Relaxed surfaces of Pt3Pd3SnSi2 (P-6)

Miller indices refer to the conventional cell with roughly a = 6.7 Å, c = 3.5 Å. A slab's termination, or an adsorbate's site, needn't be the most stable one. Unless it was free, the lattice is the bulk crystal's, which may come from another functional.

A (11-21) slab with O added as an adsorbate (1 O, 9 Pd, 9 Pt, 6 Si and 3 Sn atoms), relaxed in RPBE with the first 13 atoms held:
28
Lattice="7.6749 0 0 -1.2201 7.5772 0 0 0 20.4805" pbc="T T F"
Si 0.679 0.926 6.036
Pt 5.777 6.549 5.998
Pt 3.064 1.528 6.448
Pd 3.875 4.218 6.439
Pt 0.824 3.337 6.564
Sn 3.263 6.881 6.694
Pd 6.022 1.8 6.768
Si 6.349 4.397 6.967
Pd 0.608 6.185 7.138
Pt 1.08 1.099 8.382
Si 2.617 3.072 8.37
Pt 4.987 3.664 8.915
Pd 5.693 6.405 8.854
Pt 2.704 5.516 8.97
Pd 0.279 4.023 9.261
Pd 3.645 0.815 9.494
Sn 6.462 1.557 9.608
Si 0.539 6.601 9.641
Pt 2.743 3.192 10.886
Si 4.343 5.113 10.876
Pd 0.85 0.83 11.329
Pt 6.691 5.622 11.31
Pt 4.443 7.461 11.476
Pd 1.965 5.994 11.663
Pd 5.439 2.982 11.808
Si 3.704 1.212 11.951
Sn 0.426 3.511 12.207
O 2.699 0.36 12.9

A (11-21) slab with O added as an adsorbate (1 O, 9 Pd, 9 Pt, 6 Si and 3 Sn atoms), relaxed in RPBE with the first 14 atoms held:
28
Lattice="7.6749 0 0 -1.2201 7.5772 0 0 0 20.4805" pbc="T T F"
Sn 0.379 3.551 5.832
Si 3.618 1.126 6.111
Pd 5.408 3.002 6.202
Pd 1.9 6.221 6.311
Pt 4.466 7.513 6.435
Pd 1.192 0.803 6.554
Pt 6.698 5.715 6.635
Pt 2.727 3.212 7.082
Si 4.34 5.171 7.076
Sn 6.455 1.571 8.37
Si 0.525 6.622 8.37
Pd 3.674 0.825 8.497
Pd 0.23 4.036 8.727
Pt 2.658 5.479 8.927
Pt 4.973 3.671 9.03
Pd 5.544 6.455 9.179
Pt 1.059 1.079 9.553
Si 2.579 3.107 9.606
Pd 0.596 6.206 10.789
Si 6.392 4.329 10.947
Pd 6.185 1.831 11.13
Sn 3.347 6.883 11.246
Pt 3.241 1.588 11.417
Pt 0.941 3.44 11.431
Pd 3.942 4.265 11.529
Si 0.97 1.128 12.009
Pt 5.824 6.3 12.113
O 0.414 0.205 13.22

A (11-21) slab (9 Pd, 9 Pt, 6 Si and 3 Sn atoms), relaxed in RPBE with the first 13 atoms held:
27
Lattice="7.6749 0 0 -1.2201 7.5772 0 0 0 20.4805" pbc="T T F"
Si 0.679 0.926 6.036
Pt 5.777 6.549 5.998
Pt 3.064 1.528 6.448
Pd 3.875 4.218 6.439
Pt 0.824 3.337 6.564
Sn 3.263 6.881 6.694
Pd 6.022 1.8 6.768
Si 6.349 4.397 6.967
Pd 0.608 6.185 7.138
Pt 1.08 1.099 8.382
Si 2.617 3.072 8.37
Pt 4.987 3.664 8.915
Pd 5.693 6.405 8.854
Pt 2.693 5.508 8.984
Pd 3.837 0.888 9.196
Pd 0.26 4.022 9.253
Si 0.489 6.591 9.63
Sn 6.52 1.57 9.685
Pt 2.686 3.142 10.851
Si 4.309 5.096 10.903
Pt 6.658 5.636 11.344
Pd 1.165 0.725 11.433
Pt 4.418 7.439 11.5
Pd 1.875 6.11 11.617
Si 3.58 1.026 11.667
Pd 5.365 2.945 11.777
Sn 0.354 3.489 12.167

A (11-21) slab with CO added as an adsorbate (1 C, 1 O, 9 Pd, 9 Pt, 6 Si and 3 Sn atoms), relaxed in RPBE with the first 14 atoms held:
29
Lattice="7.6749 0 0 -1.2201 7.5772 0 0 0 20.4805" pbc="T T F"
Sn 0.379 3.551 5.832
Si 3.618 1.126 6.111
Pd 5.408 3.002 6.202
Pd 1.9 6.221 6.311
Pt 4.466 7.513 6.435
Pd 1.192 0.803 6.554
Pt 6.698 5.715 6.635
Pt 2.727 3.212 7.082
Si 4.34 5.171 7.076
Sn 6.455 1.571 8.37
Si 0.525 6.622 8.37
Pd 3.674 0.825 8.497
Pd 0.23 4.036 8.727
Pt 2.658 5.479 8.927
Pt 4.966 3.664 9.036
Pd 5.676 6.408 9.32
Pt 1.089 1.13 9.447
Si 2.594 3.128 9.672
Pd 0.577 6.249 10.817
Si 6.369 4.39 10.954
Pd 6.073 1.776 11.146
Sn 3.311 6.93 11.175
Pt 0.83 3.355 11.421
Pt 3.071 1.547 11.506
Pd 3.915 4.242 11.534
Si 0.713 0.934 11.829
Pt 5.805 6.504 12.188
C 5.634 6.258 14.063
O 5.549 6.104 15.205

A (11-21) slab with CO added as an adsorbate (1 C, 1 O, 9 Pd, 9 Pt, 6 Si and 3 Sn atoms), relaxed in RPBE with the first 14 atoms held:
29
Lattice="7.6749 0 0 -1.2201 7.5772 0 0 0 20.4805" pbc="T T F"
Sn 0.379 3.551 5.832
Si 3.618 1.126 6.111
Pd 5.408 3.002 6.202
Pd 1.9 6.221 6.311
Pt 4.466 7.513 6.435
Pd 1.192 0.803 6.554
Pt 6.698 5.715 6.635
Pt 2.727 3.212 7.082
Si 4.34 5.171 7.076
Sn 6.455 1.571 8.37
Si 0.525 6.622 8.37
Pd 3.674 0.825 8.497
Pd 0.23 4.036 8.727
Pt 2.658 5.479 8.927
Pt 4.933 3.658 9.07
Pd 5.642 6.434 9.13
Pt 1.108 1.123 9.46
Si 2.532 3.129 9.644
Pd 0.525 6.231 10.827
Si 6.282 4.397 10.972
Pd 5.952 1.671 11.122
Pt 0.677 3.307 11.418
Sn 3.147 6.829 11.393
Pd 3.794 4.119 11.63
Pt 2.901 1.505 11.691
Si 0.521 0.85 11.804
Pt 5.666 6.465 12.006
C 3.589 2.695 13.167
O 3.787 2.739 14.323
